Relaxed structures: Pbcn W2C(010) on Pm-3m Ca3PN(110)

4 cells of W2C(010) on 3 of Ca3PN(110), with [100] along [001]; the film is strained by −0.2% and −4.1% in the plane and +2.0% along its normal. The learned potential PET-MAD placed the film on the substrate, for up to three pairs of terminations. DFT then relaxed up to 6 Å on each side of the interface, with the rest of the substrate held and the rest of the film rigid, and the same atoms of each slab alone.

The interface (32 C, 63 Ca, 21 N, 21 P and 64 W atoms), relaxed in r2SCAN+rVV10:
201
Lattice="4.6974 0 0 0 19.9295 0 0 0 50.4" pbc="T T F"
Ca 2.343 5.434 7.59
Ca 2.343 12.078 7.59
Ca 2.343 18.721 7.59
Ca 4.695 3.083 8.625
Ca 4.695 9.726 8.625
Ca 4.695 16.369 8.625
N 2.345 3.471 8.651
N 2.345 10.114 8.651
N 2.345 16.757 8.651
P 4.69 6.525 8.937
P 4.69 13.168 8.937
P 4.69 19.811 8.937
Ca 2.348 1.42 10.114
Ca 2.348 8.063 10.114
Ca 2.348 14.707 10.114
Ca 2.348 4.696 10.617
Ca 2.348 11.339 10.617
Ca 2.348 17.982 10.617
Ca 0 0.044 12.017
N 2.346 6.624 12.007
Ca 0 6.687 12.017
Ca 0 13.33 12.017
N 2.346 13.267 12.007
N 2.346 19.91 12.007
P 4.691 3.273 12.08
P 4.691 9.916 12.08
P 4.691 16.559 12.08
Ca 2.349 1.661 13.661
Ca 2.349 4.982 13.661
Ca 2.349 8.304 13.661
Ca 2.349 11.626 13.661
Ca 2.349 14.947 13.661
Ca 2.349 18.269 13.661
P 0 0 15.322
Ca 0 3.322 15.322
N 2.349 3.322 15.322
P 0 6.643 15.322
Ca 0 9.965 15.322
N 2.349 9.965 15.322
P 0 13.286 15.322
Ca 0 16.608 15.322
N 2.349 16.608 15.322
Ca 2.349 1.661 16.983
Ca 2.349 4.982 16.983
Ca 2.349 8.304 16.983
Ca 2.349 11.626 16.983
Ca 2.349 14.947 16.983
Ca 2.349 18.269 16.983
Ca 0 0 18.643
N 2.349 0 18.643
P 0 3.322 18.643
Ca 0 6.643 18.643
N 2.349 6.643 18.643
P 0 9.965 18.643
Ca 0 13.286 18.643
N 2.349 13.286 18.643
P 0 16.608 18.643
Ca 2.349 1.661 20.304
Ca 2.349 4.982 20.304
Ca 2.349 8.304 20.304
Ca 2.349 11.626 20.304
Ca 2.349 14.947 20.304
Ca 2.349 18.269 20.304
P 0 0 21.965
Ca 0 3.322 21.965
N 2.349 3.322 21.965
P 0 6.643 21.965
Ca 0 9.965 21.965
N 2.349 9.965 21.965
P 0 13.286 21.965
Ca 0 16.608 21.965
N 2.349 16.608 21.965
Ca 2.349 1.661 23.626
Ca 2.349 4.982 23.626
Ca 2.349 8.304 23.626
Ca 2.349 11.626 23.626
Ca 2.349 14.947 23.626
Ca 2.349 18.269 23.626
P 0.028 10.036 25.046
P 4.689 3.282 25.092
Ca 4.684 6.69 25.218
Ca 0.026 13.302 25.182
N 2.334 6.631 25.339
N 2.331 19.911 25.329
Ca 4.682 19.915 25.255
P 0.009 16.462 25.435
N 2.376 13.234 25.473
Ca 2.418 11.257 26.6
Ca 2.314 1.725 26.781
Ca 2.328 4.858 26.761
Ca 2.421 14.855 27.153
Ca 2.328 18.516 27.236
Ca 2.307 7.966 27.307
P 4.635 0.427 28.139
P 4.652 6.097 28.072
Ca 4.649 3.277 29.528
N 2.35 3.35 29.838
Ca 4.659 8.343 29.809
Ca 4.636 17.652 29.782
Ca 2.198 0.805 29.925
N 2.352 8.432 29.924
N 2.359 18.299 29.913
Ca 2.227 5.909 29.961
Ca 2.331 11.073 30
P 3.265 14.414 30.017
W 2.205 3.459 31.743
C 0.932 1.838 31.803
C 0.939 6.856 31.842
W 2.215 8.49 31.838
C 0.965 11.912 31.798
W 2.219 18.352 31.763
C 0.976 16.745 31.851
W 4.433 15.208 32.023
W 2.245 13.454 32.059
W 4.489 0.247 32.16
W 4.485 5.25 32.182
W 4.504 10.314 32.205
W 2.274 1.061 33.334
W 4.53 2.72 33.414
C 1.111 4.363 33.419
W 2.273 6.055 33.359
W 4.516 7.726 33.429
C 1.084 9.365 33.45
W 2.279 11.042 33.403
W 4.502 12.714 33.446
C 1.031 14.366 33.407
W 2.237 16.037 33.429
W 4.513 17.653 33.422
C 1.093 19.301 33.419
W 4.616 0.227 35.002
C 3.365 1.882 34.968
W 2.174 3.556 35.008
W 4.622 5.205 35.007
C 3.371 6.864 34.986
W 2.169 8.54 35.024
W 4.619 10.188 35.044
C 3.375 11.856 35.006
W 2.159 13.537 35.022
W 4.603 15.185 35.019
C 3.379 16.852 35.009
W 2.171 18.515 35.013
W 2.192 1.086 36.54
W 4.603 2.708 36.503
C 3.399 4.384 36.498
W 2.189 6.06 36.541
W 4.601 7.693 36.52
C 3.388 9.365 36.508
W 2.186 11.048 36.546
W 4.587 12.674 36.539
C 3.389 14.354 36.505
W 2.183 16.026 36.533
W 4.6 17.669 36.532
C 3.392 19.342 36.499
W 4.524 0.217 38.076
C 1.038 1.893 38.1
W 2.254 3.565 38.078
W 4.524 5.199 38.076
C 1.038 6.875 38.1
W 2.254 8.548 38.078
W 4.524 10.181 38.076
C 1.038 11.857 38.1
W 2.254 13.53 38.078
W 4.524 15.164 38.076
C 1.038 16.84 38.1
W 2.254 18.512 38.078
W 2.253 1.084 39.602
W 4.522 2.699 39.602
C 1.04 4.382 39.589
W 2.253 6.067 39.602
W 4.522 7.681 39.602
C 1.04 9.365 39.589
W 2.253 11.049 39.602
W 4.522 12.663 39.602
C 1.04 14.347 39.589
W 2.253 16.031 39.602
W 4.522 17.646 39.602
C 1.04 19.329 39.589
W 4.634 0.237 41.187
C 3.387 1.889 41.22
W 2.141 3.543 41.19
W 4.634 5.22 41.187
C 3.387 6.872 41.22
W 2.141 8.526 41.19
W 4.634 10.202 41.187
C 3.387 11.854 41.22
W 2.141 13.508 41.19
W 4.634 15.184 41.187
C 3.387 16.836 41.22
W 2.141 18.49 41.19
W 2.106 0.927 42.475
W 4.659 2.857 42.478
W 2.106 5.909 42.475
W 4.659 7.839 42.478
W 2.106 10.892 42.475
W 4.659 12.821 42.478
W 2.106 15.874 42.475
W 4.659 17.804 42.478
C 3.388 4.386 42.858
C 3.388 9.368 42.858
C 3.388 14.35 42.858
C 3.388 19.333 42.858

The strained slab of Pbcn W2C(010) alone (32 C and 64 W atoms), relaxed in r2SCAN+rVV10:
96
Lattice="4.6974 0 0 0 19.9295 0 0 0 25.6" pbc="T T F"
C 1.032 1.897 7.264
C 1.032 6.879 7.265
C 1.032 11.862 7.265
C 1.032 16.844 7.264
W 4.469 0.361 7.627
W 2.293 3.433 7.627
W 4.469 5.344 7.627
W 2.293 8.415 7.627
W 4.469 10.326 7.627
W 2.293 13.398 7.627
W 4.469 15.309 7.627
W 2.293 18.38 7.627
W 2.277 1.058 8.888
W 4.485 2.736 8.888
C 1.032 4.388 8.893
W 2.277 6.041 8.888
W 4.485 7.718 8.888
C 1.032 9.371 8.893
W 2.277 11.023 8.888
W 4.485 12.701 8.888
C 1.032 14.353 8.893
W 2.277 16.006 8.888
W 4.485 17.683 8.888
C 1.032 19.335 8.893
W 4.608 0.217 10.511
C 3.381 1.897 10.487
W 2.155 3.577 10.511
W 4.608 5.2 10.511
C 3.381 6.88 10.487
W 2.155 8.559 10.511
W 4.608 10.182 10.511
C 3.381 11.862 10.487
W 2.155 13.542 10.511
W 4.608 15.164 10.511
C 3.381 16.844 10.487
W 2.155 18.524 10.511
W 2.18 1.087 12.042
W 4.582 2.708 12.041
C 3.381 4.388 11.998
W 2.18 6.069 12.042
W 4.582 7.69 12.041
C 3.381 9.371 11.997
W 2.18 11.052 12.042
W 4.582 12.672 12.041
C 3.381 14.353 11.997
W 2.18 16.034 12.042
W 4.582 17.655 12.041
C 3.381 19.335 11.997
W 4.517 0.222 13.576
C 1.032 1.898 13.601
W 2.247 3.571 13.578
W 4.517 5.205 13.576
C 1.032 6.881 13.601
W 2.247 8.553 13.578
W 4.517 10.187 13.576
C 1.032 11.863 13.601
W 2.247 13.536 13.578
W 4.517 15.169 13.576
C 1.032 16.845 13.601
W 2.247 18.518 13.578
W 2.246 1.09 15.102
W 4.516 2.704 15.103
C 1.033 4.388 15.089
W 2.246 6.072 15.102
W 4.516 7.687 15.103
C 1.033 9.37 15.089
W 2.246 11.055 15.102
W 4.516 12.669 15.103
C 1.033 14.353 15.089
W 2.246 16.037 15.102
W 4.516 17.651 15.103
C 1.033 19.335 15.089
W 4.627 0.243 16.688
C 3.38 1.895 16.721
W 2.134 3.549 16.691
W 4.627 5.225 16.688
C 3.38 6.877 16.721
W 2.134 8.531 16.691
W 4.627 10.208 16.688
C 3.38 11.86 16.721
W 2.134 13.514 16.691
W 4.627 15.19 16.688
C 3.38 16.842 16.721
W 2.134 18.496 16.691
W 2.099 0.932 17.976
W 4.652 2.862 17.979
W 2.099 5.915 17.976
W 4.652 7.845 17.979
W 2.099 10.897 17.976
W 4.652 12.827 17.979
W 2.099 15.88 17.976
W 4.652 17.809 17.979
C 3.381 4.391 18.359
C 3.381 9.374 18.359
C 3.381 14.356 18.359
C 3.381 19.338 18.359

The interface (32 C, 63 Ca, 21 N, 21 P and 64 W atoms), relaxed in r2SCAN+rVV10:
201
Lattice="4.6974 0 0 0 19.9295 0 0 0 50.4" pbc="T T F"
Ca 2.343 5.434 7.598
Ca 2.343 12.078 7.598
Ca 2.343 18.721 7.598
Ca 4.695 3.083 8.633
Ca 4.695 9.726 8.633
Ca 4.695 16.369 8.633
N 2.345 3.471 8.659
N 2.345 10.114 8.659
N 2.345 16.757 8.659
P 4.69 6.525 8.945
P 4.69 13.168 8.945
P 4.69 19.811 8.945
Ca 2.348 1.42 10.122
Ca 2.348 8.063 10.122
Ca 2.348 14.707 10.122
Ca 2.348 4.696 10.626
Ca 2.348 11.339 10.626
Ca 2.348 17.982 10.626
Ca 0 0.044 12.025
N 2.346 6.624 12.015
Ca 0 6.687 12.025
Ca 0 13.33 12.025
N 2.346 13.267 12.015
N 2.346 19.91 12.015
P 4.691 3.273 12.088
P 4.691 9.916 12.088
P 4.691 16.559 12.088
Ca 2.349 1.661 13.669
Ca 2.349 4.982 13.669
Ca 2.349 8.304 13.669
Ca 2.349 11.626 13.669
Ca 2.349 14.947 13.669
Ca 2.349 18.269 13.669
P 0 0 15.33
Ca 0 3.322 15.33
N 2.349 3.322 15.33
P 0 6.643 15.33
Ca 0 9.965 15.33
N 2.349 9.965 15.33
P 0 13.286 15.33
Ca 0 16.608 15.33
N 2.349 16.608 15.33
Ca 2.349 1.661 16.991
Ca 2.349 4.982 16.991
Ca 2.349 8.304 16.991
Ca 2.349 11.626 16.991
Ca 2.349 14.947 16.991
Ca 2.349 18.269 16.991
Ca 0 0 18.652
N 2.349 0 18.652
P 0 3.322 18.652
Ca 0 6.643 18.652
N 2.349 6.643 18.652
P 0 9.965 18.652
Ca 0 13.286 18.652
N 2.349 13.286 18.652
P 0 16.608 18.652
Ca 2.349 1.661 20.312
Ca 2.349 4.982 20.312
Ca 2.349 8.304 20.312
Ca 2.349 11.626 20.312
Ca 2.349 14.947 20.312
Ca 2.349 18.269 20.312
P 0 0 21.973
Ca 0 3.322 21.973
N 2.349 3.322 21.973
P 0 6.643 21.973
Ca 0 9.965 21.973
N 2.349 9.965 21.973
P 0 13.286 21.973
Ca 0 16.608 21.973
N 2.349 16.608 21.973
Ca 2.349 1.661 23.634
Ca 2.349 4.982 23.634
Ca 2.349 8.304 23.634
Ca 2.349 11.626 23.634
Ca 2.349 14.947 23.634
Ca 2.349 18.269 23.634
P 4.694 3.431 25.11
P 0.01 16.664 25.107
Ca 4.685 6.642 25.185
Ca 4.695 19.881 25.171
P 4.677 9.879 25.348
Ca 0.023 13.267 25.27
N 2.372 13.332 25.346
N 2.347 19.908 25.263
N 2.336 6.669 25.517
Ca 2.385 15.184 26.666
Ca 2.341 4.601 26.772
Ca 2.344 18.338 26.916
Ca 2.336 1.551 26.997
Ca 2.275 8.44 27.004
Ca 2.411 12.142 27.373
P 0.051 14.015 28.128
P 0.001 19.777 28.09
N 2.346 3.233 28.621
Ca 4.671 2.583 29.288
Ca 0.026 16.997 29.48
Ca 0.129 11.428 29.819
N 2.324 17.195 29.818
N 2.413 12.104 29.917
Ca 2.432 14.563 29.936
P 1.506 8.226 29.988
Ca 2.355 19.758 29.962
Ca 2.247 5.053 30.059
C 3.771 0.786 31.705
W 2.581 17.258 31.71
C 3.853 5.81 31.763
W 2.572 12.184 31.754
C 3.793 15.638 31.761
W 0.204 8.938 31.939
C 3.75 10.56 31.876
W 2.679 2.466 32.001
W 2.732 7.481 31.967
W 0.048 4.057 32.118
W 4.691 18.968 32.15
W 0.053 13.9 32.155
W 0.175 1.548 33.45
W 2.584 4.911 33.445
C 1.434 8.19 33.442
W 0.237 11.472 33.426
W 2.587 14.821 33.399
W 0.204 16.465 33.425
C 1.431 18.117 33.407
W 2.56 19.801 33.385
C 1.401 3.216 33.463
W 0.209 6.543 33.517
W 2.644 9.863 33.549
C 1.462 13.135 33.452
C 1.408 0.713 34.96
W 2.609 2.374 34.957
W 0.198 4.039 34.998
C 1.418 5.699 35.002
W 2.624 7.36 34.982
W 0.201 9.026 34.99
C 1.394 10.687 34.999
W 2.584 12.361 35.013
W 0.193 14.01 34.97
C 1.408 15.657 34.957
W 2.589 17.327 34.961
W 0.194 18.979 34.968
W 0.254 1.54 36.526
W 0.259 6.53 36.535
W 2.555 9.852 36.541
W 0.26 11.522 36.546
W 2.56 14.835 36.523
W 0.259 16.496 36.527
C 3.747 18.153 36.548
W 2.549 19.812 36.526
C 3.744 3.2 36.556
W 2.551 4.864 36.551
C 3.756 8.192 36.563
C 3.763 13.182 36.565
C 3.754 0.715 38.048
C 3.754 5.698 38.048
C 3.754 10.68 38.048
C 3.754 15.662 38.048
W 2.543 2.387 38.083
W 0.267 4.025 38.082
W 2.543 7.37 38.083
W 0.267 9.007 38.082
W 2.543 12.352 38.083
W 0.267 13.99 38.082
W 2.543 17.334 38.083
W 0.267 18.972 38.082
W 0.2 1.535 39.613
C 1.405 3.208 39.64
W 2.61 4.879 39.614
W 0.2 6.518 39.613
C 1.405 8.191 39.64
W 2.61 9.861 39.614
W 0.2 11.5 39.613
C 1.405 13.173 39.64
W 2.61 14.844 39.614
W 0.2 16.483 39.613
C 1.405 18.155 39.64
W 2.61 19.826 39.614
C 1.405 0.716 41.159
W 2.616 2.381 41.157
W 0.196 4.029 41.161
C 1.405 5.699 41.159
W 2.616 7.363 41.157
W 0.196 9.011 41.161
C 1.405 10.681 41.159
W 2.616 12.346 41.157
W 0.196 13.994 41.161
C 1.405 15.663 41.159
W 2.616 17.328 41.157
W 0.196 18.976 41.161
W 0.078 1.552 42.557
W 2.728 4.858 42.559
W 0.078 6.534 42.557
W 2.728 9.841 42.559
W 0.078 11.517 42.557
W 2.728 14.823 42.559
W 0.078 16.499 42.557
W 2.728 19.805 42.559
C 3.752 3.206 42.858
C 3.752 8.188 42.858
C 3.752 13.17 42.858
C 3.752 18.153 42.858

The strained slab of Pbcn W2C(010) alone (32 C and 64 W atoms), relaxed in r2SCAN+rVV10:
96
Lattice="4.6974 0 0 0 19.9295 0 0 0 25.6" pbc="T T F"
C 3.755 0.708 7.214
C 3.755 5.69 7.214
C 3.755 10.672 7.214
C 3.755 15.655 7.215
W 2.757 2.376 7.523
W 0.058 4.023 7.523
W 2.757 7.358 7.523
W 0.058 9.006 7.523
W 2.757 12.34 7.523
W 0.058 13.988 7.523
W 2.757 17.323 7.523
W 0.058 18.97 7.523
C 1.408 3.2 8.899
C 1.408 8.182 8.898
C 1.408 13.165 8.899
C 1.408 18.147 8.899
W 0.184 1.543 8.979
W 2.632 4.856 8.981
W 0.184 6.526 8.979
W 2.632 9.838 8.981
W 0.184 11.508 8.979
W 2.632 14.821 8.981
W 0.184 16.49 8.979
W 2.632 19.803 8.981
C 1.407 0.708 10.471
W 2.611 2.372 10.464
W 0.204 4.028 10.464
C 1.407 5.691 10.471
W 2.611 7.354 10.464
W 0.204 9.01 10.464
C 1.407 10.673 10.471
W 2.611 12.336 10.464
W 0.204 13.992 10.465
C 1.407 15.656 10.471
W 2.611 17.319 10.464
W 0.204 18.975 10.465
W 0.264 1.541 12.029
C 3.756 3.2 12.048
W 2.551 4.858 12.029
W 0.264 6.523 12.029
C 3.756 8.182 12.048
W 2.551 9.841 12.029
W 0.264 11.506 12.029
C 3.756 13.164 12.048
W 2.551 14.823 12.029
W 0.264 16.488 12.029
C 3.756 18.146 12.048
W 2.551 19.805 12.029
C 3.757 0.709 13.543
C 3.757 5.691 13.543
C 3.757 10.674 13.543
C 3.757 15.656 13.543
W 2.546 2.381 13.578
W 0.269 4.018 13.578
W 2.546 7.363 13.578
W 0.269 9.001 13.578
W 2.546 12.345 13.578
W 0.269 13.983 13.578
W 2.546 17.328 13.578
W 0.269 18.965 13.578
W 0.203 1.529 15.108
C 1.407 3.202 15.135
W 2.613 4.873 15.11
W 0.203 6.511 15.108
C 1.407 8.184 15.135
W 2.613 9.855 15.11
W 0.203 11.494 15.108
C 1.407 13.167 15.135
W 2.613 14.837 15.11
W 0.203 16.476 15.108
C 1.407 18.149 15.135
W 2.613 19.82 15.11
C 1.407 0.71 16.654
W 2.619 2.374 16.653
W 0.199 4.023 16.656
C 1.407 5.692 16.654
W 2.619 7.357 16.653
W 0.199 9.005 16.656
C 1.407 10.675 16.654
W 2.619 12.339 16.653
W 0.199 13.987 16.656
C 1.407 15.657 16.654
W 2.619 17.322 16.653
W 0.199 18.97 16.656
W 0.081 1.545 18.052
W 2.731 4.852 18.054
W 0.081 6.528 18.052
W 2.731 9.834 18.054
W 0.081 11.51 18.052
W 2.731 14.816 18.054
W 0.081 16.492 18.052
W 2.731 19.799 18.054
C 3.755 3.199 18.353
C 3.755 8.181 18.353
C 3.755 13.164 18.353
C 3.755 18.146 18.353
